Relaxed structures from a DFT study of the aqueous cleavage of the Si-O bond of Si(OH)-O at a corner of the prism Si6O9, on the edge between its two triangles, whose other corners bear H (a cluster model of SiO2) by acid hydrolysis with H3O⁺; 3 further explicit waters

They can include metastable forms and fragments. Learned potentials proposed many of the starting structures.

The reactants' complex (15 H, 14 O and 6 Si atoms, charge +1, singlet), relaxed in B3LYP-D4 in a continuum of water:
35
pbc="F F F"
O -1.563 0.814 -2.253
Si -0.901 0.989 -0.803
O -1.467 -0.129 0.275
Si -1.715 -0.033 1.905
O -0.355 -0.521 2.666
Si 1.224 -0.115 2.757
O 1.343 1.469 3.169
Si 1.443 2.843 2.269
O -0.065 3.419 2.017
Si -1.498 2.917 1.411
O -1.957 1.559 2.219
O -1.273 2.438 -0.146
O 2.068 2.36 0.825
Si 2.042 0.915 0.052
O 1.864 -0.23 1.235
O 0.719 0.838 -0.896
O -0.026 -2.686 -2.193
O 0.054 -0.643 -3.86
O -2.351 -2.437 -1.177
O 1.582 -2.732 -0.202
H -1.042 0.322 -2.938
H -2.844 -0.858 2.317
H 1.919 -0.984 3.697
H 2.27 3.857 2.91
H -2.489 3.979 1.516
H 3.247 0.687 -0.734
H 0.913 -0.208 -3.992
H -0.973 -2.624 -1.787
H 0.651 -2.634 -1.422
H -0.248 -0.898 -4.748
H 0.089 -1.905 -2.819
H -2.221 -1.675 -0.577
H -2.602 -3.179 -0.604
H 2.488 -2.993 -0.43
H 1.673 -1.925 0.341

The products' complex (15 H, 14 O and 6 Si atoms, charge +1, singlet), relaxed in B3LYP-D4 in a continuum of water:
35
pbc="F F F"
O 3.628 -1.165 -1.168
Si 2.044 -0.961 -0.898
O 1.581 -1.623 0.532
Si 0.461 -2.747 0.956
O -0.803 -2.006 1.676
Si -2.166 -1.179 1.337
O -2.866 -1.798 -0.011
Si -2.765 -1.359 -1.594
O -1.523 -2.156 -2.287
Si -0.068 -2.832 -1.992
O -0.052 -3.418 -0.455
O 1.091 -1.667 -2.031
O -2.44 0.251 -1.577
Si -1.951 1.295 -0.411
O -1.742 0.372 0.953
O -0.522 1.913 -0.889
O 0.608 4.135 0.146
O 2.16 2.282 1.163
O 0.491 1.159 2.686
O 1.844 0.653 -0.907
H 4.032 -2.04 -1.073
H 1.021 -3.747 1.858
H -3.067 -1.222 2.483
H -4.002 -1.647 -2.311
H 0.194 -3.88 -2.972
H -2.942 2.343 -0.161
H 0.097 4.656 0.788
H -0.196 2.783 -0.534
H 1.655 3.084 0.814
H 1.503 1.809 1.827
H 2.226 1.656 0.382
H 0.826 0.324 3.051
H -0.269 0.91 2.122
H 0.977 4.777 -0.482
H 0.936 1.043 -1.019

An intermediate (15 H, 14 O and 6 Si atoms, charge +1, singlet), relaxed in B3LYP-D4 in a continuum of water:
35
pbc="F F F"
O 1.225 1.785 0.488
Si 0.416 0.338 0.263
O -0.997 0.009 1.067
Si -1.542 -1.167 2.059
O -2.106 -2.407 1.145
Si -1.556 -3.44 0.006
O -0.285 -4.286 0.619
Si 1.336 -3.994 0.567
O 1.753 -3.113 1.876
Si 1.338 -1.642 2.487
O -0.254 -1.705 2.926
O 1.453 -0.519 1.333
O 1.58 -3.095 -0.788
Si 0.583 -2.073 -1.612
O -0.947 -2.574 -1.251
O 0.768 -0.553 -1.087
O 0.524 2.829 -2.887
O 0.714 4.045 -0.574
O -0.751 1.36 -0.937
O -1.799 3.701 0.069
H 1.97 1.724 1.107
H -2.61 -0.685 2.929
H -2.634 -4.326 -0.42
H 2.1 -5.236 0.534
H 2.183 -1.374 3.649
H 0.846 -2.147 -3.046
H 1.007 3.181 -0.096
H 0.004 3.192 -3.623
H 1.352 2.508 -3.281
H -0.261 4.119 -0.318
H 0.705 3.768 -1.546
H -0.312 1.752 -1.731
H -1.26 2.1 -0.524
H -2.027 3.783 1.01
H -2.516 4.142 -0.416

An intermediate (15 H, 14 O and 6 Si atoms, charge +1, singlet), relaxed in B3LYP-D4 in a continuum of water:
35
pbc="F F F"
O 2.335 0.858 0.124
Si 0.739 0.517 0.01
O -0.312 0.52 1.281
Si -1.95 0.625 1.24
O -2.552 -0.72 1.956
Si -2.277 -2.32 1.77
O -2.76 -2.78 0.266
Si -1.954 -2.892 -1.163
O -2.114 -1.488 -1.984
Si -1.625 0.05 -1.709
O -2.372 0.599 -0.35
O -0.02 0.01 -1.365
O -0.366 -3.06 -0.754
Si 0.467 -2.72 0.61
O -0.646 -2.559 1.795
O 1.285 -1.275 0.413
O 0.517 4.062 1.473
O 0.913 3.224 -2.706
O 3.742 -1.605 0.751
O 0.303 2.27 -0.38
H 2.594 1.78 -0.024
H -2.468 1.811 1.912
H -2.958 -3.077 2.813
H -2.432 -4.008 -1.969
H -1.943 0.88 -2.866
H 1.472 -3.731 0.918
H 2.335 -1.38 0.53
H -0.309 4.121 1.98
H 1.193 3.823 2.128
H 0.207 3.034 -3.345
H 1.703 2.797 -3.076
H 4.119 -2.243 0.121
H 4.174 -0.758 0.549
H 0.403 2.98 0.34
H 0.557 2.654 -1.286
